Relaxed structures: Pt3Be on amorphous SiO2

The learned potential PET-MAD made the oxide and the electrode by melting and quenching. DFT then relaxed the atoms toward forces of 0.1 eV/Å.

A periodic stack of oxide and electrode (Be23O68Pt68Si34), relaxed in r2SCAN:
193
Lattice="10.5 0 0 0 10.5 0 0 0 26.3139" pbc="T T T"
Si 5.636 1.4 0.016
O 4.02 7.819 0.039
O 4.29 2.272 0.079
O 1.87 3.326 0.063
O 5.226 10.328 0.103
Si 2.439 7.458 0.238
O 2.035 5.889 0.355
O 6.591 8.095 0.415
O 8.471 3.595 0.478
O 8.971 9.273 0.624
Si 5.141 8.806 0.667
Si 3.052 2.738 0.985
O 6.719 1.709 1.175
Si 7.92 8.27 1.329
O 1.922 8.408 1.432
Si 8.081 2.474 1.621
O 8.697 6.866 1.672
O 9.317 1.428 1.817
O 2.466 1.468 1.778
O 3.597 3.82 2.057
O 4.852 8.905 2.257
O 7.39 8.758 2.781
O 0.192 9.688 2.803
Si 1.667 8.958 2.95
Si 9.986 0.636 3.097
O 7.702 3.11 3.088
Si 8.855 6.532 3.243
Si 2.232 1.256 3.374
Si 5.921 9.117 3.45
O 2.579 10.175 3.575
O 0.678 1.547 3.712
Si 3.748 3.762 3.671
O 9.804 5.281 3.79
O 2.058 7.65 3.837
O 6.175 0.163 3.851
O 7.409 6.312 3.973
O 5.307 3.638 4.07
O 8.823 0.569 4.181
O 3.085 2.363 4.186
O 3.061 5.114 4.208
O 9.721 7.594 4.185
Si 6.813 3.246 4.434
O 5.4 8.33 4.73
Si 7.413 0.359 4.903
Si 2.518 6.489 4.882
Si 10.158 6.28 5.104
O 6.958 1.893 5.445
O 7.341 4.273 5.534
Si 7.454 5.874 5.562
O 1.133 6.143 5.682
O 3.629 6.97 5.917
O 7.492 9.742 5.977
O 8.946 6.153 6.192
Si 5.069 7.691 6.203
O 6.236 6.532 6.354
Pt 0.427 0.911 7.145
Be 6.87 2.033 7.076
Pt 2.605 9.993 7.614
Pt 0.982 3.281 7.899
Pt 7.648 9.031 7.875
Pt 4.986 0.925 8.064
Pt 0.061 8.988 8.141
Pt 8.853 2.559 8.161
Pt 4.886 8.748 8.233
Be 9.066 0.332 8.311
Pt 3.631 3.184 8.285
Be 2.291 1.442 8.632
Pt 2.302 5.387 8.632
Pt 6.26 3.302 8.741
Pt 10.163 5.267 9.042
Be 8.842 7.354 9.003
Pt 2.48 7.913 9.108
Pt 4.977 5.981 9.153
Be 6.466 10.116 9.413
Pt 7.596 5.403 9.675
Pt 0.325 1.059 9.887
Pt 6.78 7.887 10.164
Pt 8.949 9.575 10.209
Be 4.684 1.612 10.252
Pt 0.147 7.486 10.4
Pt 2.837 10.498 10.436
Pt 7.087 1.45 10.505
Be 4.299 7.907 10.516
Pt 1.472 3.473 10.562
Pt 9.075 3.349 10.665
Pt 4.348 3.961 10.687
Pt 2.41 6.112 11.156
Be 0.07 5.229 11.332
Pt 5.288 9.933 11.406
Pt 6.752 4.037 11.948
Pt 5.324 6.413 11.919
Pt 8.35 6.668 12.078
Pt 0.449 9.63 12.071
Pt 3.247 2.107 12.204
Pt 10.482 1.84 12.379
Pt 3.185 8.335 12.508
Pt 8.104 10.459 12.456
Be 2.405 0.081 12.724
Be 8.179 2.302 12.65
Pt 5.931 1.7 13.039
Pt 0.517 6.897 12.955
Pt 1.55 4.168 13.152
Pt 9.312 4.348 13.184
Pt 4.467 4.252 13.407
Be 2.808 6.038 13.396
Pt 6.48 8.316 13.433
Be 10.144 0.172 14.035
Pt 9.105 8.551 13.997
Pt 4.418 10.147 14.17
Pt 6.988 5.395 14.293
Pt 1.738 1.7 14.468
Pt 4.497 6.882 14.579
Pt 1.6 9.452 14.626
Pt 9.2 2.151 14.808
Pt 7.157 0.002 14.936
Be 6.871 2.878 14.994
Pt 4.469 2.17 15.193
Be 0.352 3.769 15.167
Pt 9.536 6.148 15.181
Pt 1.708 6.842 15.32
Pt 2.776 4.318 15.459
Be 7.564 7.391 15.522
Be 5.124 4.856 15.609
Be 5.694 8.797 15.634
Be 10.437 8.272 15.837
Be 3.036 0.339 15.902
Pt 9.554 10.426 16.309
Pt 3.59 8.614 16.56
Be 3.427 6.268 16.737
Pt 7.552 1.753 16.972
Pt 0.562 2.047 16.982
Pt 9.454 4.108 17.017
Pt 6.83 4.272 16.983
Pt 5.345 0.194 17.108
Pt 5.678 6.79 17.095
Pt 7.406 8.963 17.223
Be 5.408 2.471 17.27
Be 0.102 6.139 17.253
Pt 1.481 10.04 17.459
Pt 3.104 1.803 17.583
Pt 8.214 6.438 17.573
Pt 1.536 4.412 17.696
Pt 4.24 4.398 17.698
Pt 9.977 8.292 17.924
Pt 1.868 7.221 18.085
Be 3.569 10.11 18.388
O 3.616 9.854 20.05
O 8.068 0.406 20.433
O 3.457 2.182 20.425
O 4.833 4.615 20.358
O 5.19 7.377 20.487
O 10.094 9.048 20.701
O 5.996 2.3 20.854
Si 4.762 8.897 20.892
Si 3.106 0.715 20.995
O 5.822 10.106 21.007
O 1.529 0.478 21.106
Si 4.623 3.147 21.067
Si 6.747 0.933 21.229
Si 5.116 5.939 21.308
Si 8.775 9.783 21.372
Si 0.549 9.887 21.763
O 7.706 8.792 22.097
O 6.445 5.537 22.213
O 4.082 8.661 22.343
O 3.857 0.665 22.442
O 3.86 5.967 22.355
O 9.746 0.082 22.464
O 4.167 3.429 22.608
O 7.322 1.161 22.736
O 1.314 8.979 22.839
Si 4.239 9.886 23.398
Si 3.845 4.78 23.482
Si 7.067 8.715 23.609
Si 6.507 5.735 23.868
O 5.807 9.769 23.86
O 6.365 7.331 23.959
Si 7.706 1.705 24.208
O 8.63 3.03 24.163
O 2.445 4.765 24.281
O 5.147 5.035 24.447
Si 1.583 9.205 24.421
O 8.403 8.827 24.499
O 3.068 9.902 24.526
O 7.811 5.313 24.744
O 6.274 1.901 24.929
O 1.696 7.791 25.15
O 0.331 9.969 25.116
O 8.541 0.751 25.209
Si 8.864 4.176 25.301
O 10.412 4.724 25.32
Si 9.244 9.834 25.441
Si 1.524 4.717 25.64

A periodic stack of oxide and electrode (Be23O68Pt68Si34), relaxed in r2SCAN:
193
Lattice="10.5 0 0 0 10.5 0 0 0 27.3383" pbc="T T T"
O 1.348 5.678 0.225
O 3.576 10.26 0.236
O 2.689 3.392 0.7
O 5.246 8.3 1.019
Si 6.666 7.563 1.203
O 10.067 7.448 1.314
Si 0.499 6.143 1.544
O 7.801 8.662 1.522
Si 4.229 9.473 1.462
O 10.104 4.83 1.909
O 1.609 1.216 2.005
Si 2.463 2.618 2.126
O 2.976 8.706 2.14
O 9.956 10.033 2.094
Si 9.267 8.57 2.196
O 5.021 0.082 2.318
O 6.531 6.453 2.408
Si 0.216 0.8 2.769
O 9.863 2.214 2.808
O 1.461 6.606 2.776
O 3.863 2.341 2.852
Si 10.465 3.721 3.046
O 1.581 3.588 3.071
O 3.988 6.43 3.151
Si 2.748 7.487 3.176
Si 4.706 1.12 3.51
Si 5.485 6.819 3.593
O 9.063 8.065 3.728
O 5.619 8.463 3.846
O 6.081 1.758 4.081
O 0.518 0.294 4.277
O 10.027 4.382 4.423
O 3.794 0.305 4.596
O 2.656 8.233 4.612
O 7.45 4.062 4.883
O 5.757 6.541 5.198
Si 6.662 2.668 5.312
Si 8.864 7.945 5.337
Si 3.255 9.517 5.434
Si 8.844 4.701 5.457
Si 5.866 8.194 5.462
O 8.878 6.332 5.714
Si 0.398 10.325 5.826
O 7.404 8.529 5.863
O 10.001 8.941 5.97
O 7.779 1.749 6.073
O 5.404 3.047 6.211
O 4.618 8.937 6.218
O 1.952 10.016 6.299
O 10.228 1.078 6.628
O 9.259 3.771 6.755
Si 9.016 2.112 7.09
Be 4.876 2.848 7.536
Be 2.298 4.295 8.444
Pt 4.456 4.879 8.736
Pt 3.216 2.303 8.934
Pt 8.996 4.789 9.047
Pt 0.917 5.965 8.97
Pt 9.046 7.492 8.999
Pt 6.802 9.612 9.017
Pt 6.378 6.82 9.247
Pt 4.068 10.128 9.214
Pt 5.919 1.726 9.313
Pt 8.566 2.124 9.335
Pt 0.636 3.09 9.407
Pt 1.075 8.502 9.432
Pt 3.476 7.232 9.594
Pt 9.396 10.155 9.63
Pt 1.466 0.49 9.772
Pt 6.64 4.19 10.182
Be 5.228 8.452 10.212
Be 4.454 3.296 10.455
Be 8.2 6.195 10.612
Pt 2.644 4.822 10.794
Be 0.057 5.372 10.867
Be 4.972 5.719 10.909
Be 6.106 10.491 10.901
Be 9.807 8.154 10.992
Pt 7.415 8.344 11.393
Pt 3.13 9.377 11.533
Pt 1.917 2.3 11.639
Pt 4.397 1.321 11.736
Pt 8.868 4.096 11.67
Pt 1.474 7.171 11.765
Be 8.554 10.307 11.78
Pt 9.848 1.641 11.867
Pt 7.132 1.821 11.917
Pt 0.447 9.705 12.177
Pt 4.859 7.551 12.309
Pt 5.194 3.82 12.523
Pt 6.899 5.782 12.628
Pt 9.416 6.613 12.66
Pt 0.822 4.529 12.873
Pt 6.018 9.95 13.157
Pt 3.239 5.783 13.405
Pt 2.607 0.653 13.648
Be 6.781 7.775 13.628
Be 5.306 1.782 13.716
Pt 8.77 9.065 13.743
Be 0.916 2.335 13.803
Be 1.004 6.668 13.997
Pt 2.388 8.508 13.954
Pt 9.27 3.147 14.071
Pt 3.05 3.24 14.066
Be 5.375 5.528 14.341
Pt 7.548 1.213 14.522
Pt 0.108 0.393 14.667
Pt 4.781 8.134 15.047
Pt 7.694 5.122 15.182
Pt 5.523 3.293 15.412
Pt 0.008 5.237 15.428
Pt 4.862 0.433 15.494
Pt 10.49 8.048 15.567
Be 2.395 1.809 15.694
Pt 7.461 7.841 15.739
Be 3.588 4.525 15.858
Pt 2.51 6.501 15.885
Be 8.102 3.007 16.098
Pt 2.321 10.023 16.125
Pt 0.249 2.599 16.234
Pt 8.649 10.143 16.335
Be 6.77 0.944 16.602
Pt 5.393 5.949 16.581
Be 9.095 6.525 16.586
Be 5.812 9.13 16.785
Be 3.684 8.132 17.095
Pt 0.275 0.476 17.846
Pt 1.641 4.323 17.759
Pt 2.609 1.778 17.899
Pt 6.851 4.086 17.852
Pt 9.405 4.437 17.889
Pt 8.422 1.868 18.025
Pt 4.164 3.967 17.962
Pt 0.412 6.629 18.047
Pt 5.575 1.809 18.211
Pt 7.744 6.585 18.329
Pt 4.181 10.066 18.289
Pt 9.46 8.765 18.388
Pt 1.761 8.857 18.423
Pt 3.153 6.429 18.489
Pt 6.974 9.983 18.488
Pt 5.438 7.792 18.619
Be 0.278 2.642 18.686
O 0.241 2.689 20.292
O 2.507 1.611 21.102
O 6.103 5.183 21.213
O 5.01 0.456 21.273
O 0.311 0.116 21.434
Si 0.934 1.591 21.397
O 8.607 3.755 21.479
O 0.069 7.833 21.461
Si 10.21 3.693 21.564
Si 3.968 1.646 21.78
O 4.604 3.104 21.761
O 0.29 5.179 21.84
Si 7.547 4.9 21.967
O 8.422 6.254 22.072
Si 10.014 6.543 22.291
Si 0.205 9.243 22.295
Si 5.299 4.388 22.442
O 0.428 2.62 22.579
O 4.184 8.838 22.84
Si 4.93 10.271 22.774
O 1.55 9.138 23.186
O 9.333 9.259 23.19
O 3.876 0.972 23.277
O 6.739 4.222 23.254
O 4.186 5.054 23.378
O 6.29 10.323 23.634
O 10.159 6.936 23.888
Si 2.916 8.607 23.858
O 2.813 7.051 24.266
Si 9.202 8.169 24.421
O 10.429 1.101 24.694
Si 3.852 5.893 24.73
O 7.765 7.462 24.656
O 5.244 6.585 25.205
O 3.243 9.456 25.173
Si 6.386 10.476 25.264
O 7.857 0.562 25.647
Si 6.521 7.439 25.704
O 9.624 9.115 25.69
Si 9.46 0.257 25.758
O 5.095 0.835 25.757
O 3.153 4.928 25.838
O 2.379 1.316 25.891
Si 0.829 1.77 25.937
O 6.165 9.006 25.895
Si 3.583 0.256 26.065
O 0.924 3.39 26.13
Si 2.033 4.354 26.891
O 10.291 0.984 27.002
O 6.991 6.834 27.129

A periodic stack of oxide and electrode (Be23O68Pt68Si34), relaxed in r2SCAN:
193
Lattice="10.5 0 0 0 10.5 0 0 0 27.5494" pbc="T T T"
O 0.448 8.805 0.105
Si 1.079 10.279 0.09
Si 2.542 6.016 0.179
O 0.221 2.872 0.288
Si 10.351 7.366 0.495
O 1.026 6.271 0.719
O 5.924 8.927 1.221
O 3.323 5.086 1.272
Si 3.387 3.448 1.356
O 0.866 0.617 1.464
Si 0.649 2.22 1.73
O 9.358 7.633 1.718
O 4.665 2.812 2.09
O 2.057 2.915 2.119
O 6.491 0.847 2.301
Si 6.306 9.733 2.574
O 10.006 2.442 2.852
Si 5.749 2.098 3.054
Si 8.915 8.018 3.207
O 7.717 9.13 3.171
O 4.975 9.53 3.511
O 6.66 3.325 3.605
O 8.347 6.662 3.873
O 10.312 8.373 4.01
O 2.658 0.574 4.28
O 5.139 1.385 4.384
Si 9.871 2.899 4.418
O 9.957 4.534 4.433
Si 4.199 0.062 4.524
O 4.192 5.25 4.623
O 1.775 6.472 4.874
Si 9 5.714 5.005
O 0.606 2.195 5.151
O 8.447 2.55 5.185
Si 7.116 3.543 5.166
Si 0.655 7.632 5.207
O 3.152 2.871 5.263
Si 2.103 1.643 5.438
Si 3.196 6.122 5.609
Si 4.196 3.981 5.709
O 7.713 4.983 5.656
O 9.939 6.724 5.923
O 5.714 3.463 6.029
O 1.492 8.763 5.999
O 4.116 9.883 5.983
O 3.743 7.477 6.249
Si 3.009 8.899 6.724
O 3.333 4.923 6.786
O 2.177 0.972 6.868
Pt 6.574 7.926 7.323
Pt 8.049 10.032 7.975
Pt 9.021 7.347 8.231
Pt 0.472 5.213 8.676
Pt 5.376 10.03 8.655
Pt 1.877 1.172 8.872
Pt 9.729 1.609 8.914
Be 0.783 7.441 8.915
Pt 0.043 9.541 8.858
Pt 7.173 1.919 8.956
Pt 2.758 9.012 8.996
Pt 4.524 2.003 9.084
Pt 2.709 3.866 9.221
Pt 4.912 7.347 9.286
Be 7.118 8.447 9.395
Pt 7.05 5.828 9.723
Be 9.306 5.925 9.819
Be 0.628 3.112 9.882
Pt 2.577 6.421 9.868
Be 4.701 5.207 10.097
Be 3.685 0.287 10.164
Pt 8.872 3.756 10.255
Be 6.028 0.78 10.528
Pt 8.342 10.433 10.549
Pt 6.006 3.462 10.775
Be 2.477 2.252 10.882
Pt 8.634 7.748 10.99
Pt 0.741 0.578 11.195
Pt 0.789 8.344 11.174
Pt 6.022 9.051 11.425
Pt 0.339 5.607 11.456
Be 4.37 7.339 11.471
Be 9.146 1.824 11.583
Pt 3.359 4.227 11.835
Be 8.3 5.569 11.78
Pt 3.321 9.453 11.877
Pt 4.32 1.633 12.097
Pt 0.733 3.075 12.251
Pt 5.878 5.706 12.268
Pt 6.975 0.947 12.621
Pt 2.454 6.876 12.655
Pt 7.833 3.647 12.861
Pt 9.409 9.608 12.886
Be 1.197 9.471 13.082
Be 10.267 7.344 13.15
Be 5.47 3.6 13.287
Pt 2.208 0.947 13.508
Pt 7.807 7.16 13.466
Be 1.708 4.738 13.575
Be 6.794 9.249 13.581
Pt 9.388 1.698 13.827
Pt 4.921 7.881 13.77
Pt 9.912 5.178 13.915
Pt 3.951 5.298 14.236
Pt 4.925 0.102 14.471
Pt 3.89 2.654 14.828
Pt 2.704 9.038 14.815
Pt 6.598 2.26 14.931
Pt 1.072 2.893 15.004
Pt 6.626 5.095 15
Pt 0.277 10.251 15.114
Pt 7.924 10.329 15.145
Pt 1.502 6.575 15.169
Pt 9.482 7.564 15.45
Pt 8.864 3.556 15.671
Be 2.451 4.455 15.774
Pt 6.747 7.901 15.824
Be 2.52 0.75 15.89
Pt 4.034 7.082 16.231
Be 10.37 5.417 16.33
Be 4.63 9.338 16.269
Be 1.072 8.61 16.5
Be 4.91 2.03 16.787
Pt 4.426 4.339 16.995
Pt 6.393 0.468 17.365
Pt 9.488 9.453 17.417
Pt 8.913 1.404 17.462
Pt 6.81 3.29 17.451
Pt 2.645 2.572 17.597
Pt 0.167 3.324 17.598
Pt 1.078 0.473 17.675
Pt 6.31 5.893 17.682
Pt 3.76 0.26 17.846
Pt 1.92 5.213 17.768
Pt 8.846 5.211 17.922
Pt 0.134 7.168 18.025
Pt 2.516 8.468 18.187
Pt 5.47 8.581 18.204
Pt 7.956 7.688 18.335
Pt 3.973 6.401 18.805
Be 7.269 1.728 18.945
O 7.587 1.937 20.473
O 9.956 3.267 20.644
O 10.197 0.583 20.952
Si 9.238 1.877 21.045
O 0.191 8.419 21.127
O 0.694 5.663 21.314
Si 10.39 4.324 21.796
O 6.063 0.53 22.009
Si 0.703 7.143 22.014
Si 10.431 9.801 21.96
Si 6.988 1.852 22.099
O 8.564 1.91 22.54
O 9.069 4.843 22.616
O 2.165 7.53 22.619
O 9.032 9.686 22.772
O 0.733 3.413 22.861
O 3.957 9.469 22.91
O 1.256 9.956 22.929
O 6.19 2.891 23.058
O 10.133 7.117 23.244
Si 5.313 10.264 23.264
Si 2.483 8.941 23.382
O 6.523 9.296 23.786
Si 9.425 5.811 23.88
Si 8.098 9.676 24.08
O 4.883 0.976 24.272
Si 5.463 2.49 24.49
Si 0.565 3.561 24.473
O 8.058 0.645 24.743
O 0.113 5.096 24.736
O 8.119 6.178 24.751
O 4.384 3.602 24.91
O 2.512 8.708 24.993
O 9.917 2.694 25.196
O 1.918 3.057 25.16
O 8.712 8.676 25.168
O 6.456 2.379 25.761
Si 8.255 7.321 25.907
Si 3.148 3.71 25.956
Si 7.431 1.153 26.149
O 2.708 5.224 26.313
O 4.791 9.011 26.253
O 0.368 0.621 26.456
Si 3.223 8.789 26.459
Si 10.045 2.001 26.645
O 6.919 7.639 26.734
O 9.442 6.805 26.846
O 6.804 10.381 26.872
O 8.547 1.71 27.152
Si 6.108 8.974 27.175
O 3.434 2.932 27.348
O 2.639 10.06 27.278
O 3.126 7.479 27.404

A periodic stack of oxide and electrode (Be23O68Pt68Si34), relaxed in r2SCAN:
193
Lattice="10.5 0 0 0 10.5 0 0 0 26.5681" pbc="T T T"
O 3 9.139 0.035
Si 6.959 4.373 0.235
O 5.668 5.335 0.308
O 10.117 3.087 0.673
Si 4.17 5.791 0.713
O 8.296 5.077 0.795
O 8.153 9.755 0.938
O 2.167 2.504 1.046
O 6.773 3.034 1.13
O 0.319 5.559 1.261
Si 9.645 4.451 1.417
O 4.128 7.21 1.501
Si 3.028 8.406 1.493
O 3.546 4.665 1.678
O 1.573 7.808 1.816
O 9.432 7.67 1.997
O 4.523 2.229 2.062
Si 3.195 3.15 2.097
Si 0.335 6.885 2.2
Si 8.782 9.121 2.279
Si 6.029 2.605 2.495
O 3.362 9.512 2.596
O 9.968 10.002 2.911
O 9.426 4.244 3.02
O 6.864 1.455 3.288
O 7.552 9.111 3.326
O 2.533 3.206 3.563
O 5.906 3.848 3.561
O 0.324 1.752 3.724
O 0.416 6.317 3.73
O 6.896 6.579 3.68
Si 3.899 9.66 4.104
Si 6.648 8.129 4.199
Si 10.202 0.355 4.264
O 4.312 0.725 4.291
Si 10.101 5.023 4.286
O 5.149 8.646 4.275
Si 1.374 2.666 4.548
Si 7.394 1.326 4.839
O 8.771 0.59 4.973
O 0.567 3.994 5.084
Si 6.142 3.73 5.155
Si 7.45 6.195 5.191
O 8.924 5.555 5.274
O 2.829 9.395 5.259
O 7.504 2.868 5.397
O 0.581 10.179 5.398
O 1.978 1.745 5.714
O 7.271 7.743 5.705
O 6.305 0.644 5.84
Si 4.764 1.191 5.783
O 4.896 2.867 5.807
O 6.367 5.163 5.843
Si 2.045 0.084 6.17
O 3.755 0.563 6.846
Pt 2.526 5.745 7.422
Pt 4.324 3.772 7.865
Pt 0.084 4.854 7.892
Pt 8.331 3.159 8.145
Pt 4.909 6.471 8.189
Pt 1.184 10.145 8.328
Pt 0.458 2.244 8.455
Pt 0.963 7.507 8.479
Be 2.158 3.842 8.58
Be 9.456 6.537 8.833
Pt 3.09 1.605 8.893
Pt 9.275 8.95 8.914
Be 5.698 8.582 9.016
Pt 3.421 8.666 9.084
Pt 7.876 0.656 9.344
Pt 7.34 7.057 9.299
Be 2.82 6.423 9.5
Be 5.201 2.538 9.587
Pt 6.249 4.547 9.601
Pt 5.196 0.232 9.815
Be 9.162 2.436 9.973
Pt 8.751 4.784 10.198
Pt 0.864 4.43 10.403
Pt 3.648 4.367 10.358
Pt 10.431 0.602 10.576
Be 1.88 2.406 10.576
Be 1.684 8.231 10.727
Pt 4.864 6.934 10.807
Pt 7.011 9.156 10.911
Pt 2.553 10.37 10.936
Pt 10.177 7.024 11.055
Be 9.344 9.177 11.097
Pt 6.844 2.389 11.208
Be 4.558 9.186 11.428
Be 7.384 6.735 11.555
Pt 4.115 2.058 11.704
Pt 2.275 6.253 11.791
Pt 9.383 2.797 12.144
Pt 6.06 4.922 12.337
Pt 8.655 0.267 12.625
Pt 5.915 0.392 12.692
Pt 1.435 1.694 12.693
Pt 0.578 9.243 12.67
Pt 8.785 5.311 12.846
Be 3.434 0.317 13.094
Pt 3.495 4.151 13.141
Pt 5.898 8.021 13.079
Pt 8.626 8.05 13.079
Pt 3.138 8.444 13.081
Pt 0.827 4.405 13.212
Be 4.339 6.32 13.267
Be 0.344 6.749 13.337
Pt 7.385 3.279 13.998
Be 7.023 6.251 14.11
Pt 4.779 2.211 14.6
Pt 2.459 6.152 14.72
Pt 9.918 2.607 14.819
Pt 1.906 10.396 14.8
Pt 4.689 9.998 14.925
Pt 7.243 0.875 14.974
Pt 5.388 4.832 15.011
Pt 2.108 2.869 15.14
Pt 0.594 8.058 15.126
Pt 9.632 10.261 15.087
Pt 7.31 8.727 15.342
Pt 8.982 6.324 15.365
Pt 4.915 7.378 15.446
Be 0.467 4.708 15.512
Be 2.83 8.391 15.738
Be 8.569 4.105 15.837
Be 6.449 2.811 16.079
Be 6.931 5.861 16.505
Be 5.839 0.531 16.628
Be 3.846 3.298 16.597
Pt 3.31 1.088 16.789
Pt 0.742 1.34 16.899
Pt 2.139 4.875 17.145
Be 8.487 8.006 17.133
Pt 8.661 1.522 17.221
Pt 10.228 3.85 17.495
Pt 4.995 4.959 17.594
Pt 0.559 7.165 17.609
Pt 1.992 9.438 17.603
Pt 3.392 7.146 17.658
Pt 9.906 9.642 17.696
Pt 7.49 3.795 17.816
Pt 4.648 9.534 17.813
Pt 7.286 9.806 17.861
Pt 5.363 2.171 17.962
Pt 6.255 7.384 18.012
Pt 8.727 6.037 18.058
O 4.443 4.534 19.761
O 2.124 2.747 20.639
O 6.989 3.656 20.681
O 9.834 3.75 20.715
Si 3.205 4.003 20.785
Si 5.602 4.478 20.994
O 1.923 5.042 20.978
O 10.006 9.607 21.121
O 8.594 1.513 21.189
Si 0.898 3.742 21.227
Si 8.421 3.122 21.328
O 8.141 7.465 21.442
O 5.961 5.975 21.46
O 4.405 3.806 21.935
Si 9.353 0.358 22.021
Si 9.194 8.515 22.069
Si 6.929 6.888 22.378
O 0.749 3.454 22.812
O 8.396 9.777 22.816
O 8.219 3.474 22.881
O 6.202 8.162 23.048
O 10.352 1.006 23.12
O 10.092 7.695 23.142
O 7.526 5.954 23.548
O 1.788 5.58 23.707
Si 0.75 4.412 24.1
Si 8.188 4.575 24.062
O 2.837 7.876 24.232
O 4.452 9.918 24.249
Si 5.832 9.001 24.379
O 9.729 4.856 24.453
O 0.67 9.536 24.643
Si 0.061 0.523 24.666
Si 10.381 8.123 24.693
Si 2.199 6.564 24.902
O 6.903 9.898 25.133
Si 3.721 8.806 25.204
O 7.287 3.99 25.26
O 9.148 0.529 25.439
O 1.388 3.851 25.458
O 0.77 7.063 25.513
O 5.14 7.988 25.473
O 8.986 8.349 25.469
O 1.026 1.399 25.578
Si 8.288 9.753 25.909
O 3.197 5.941 25.991
Si 1.027 2.7 26.521
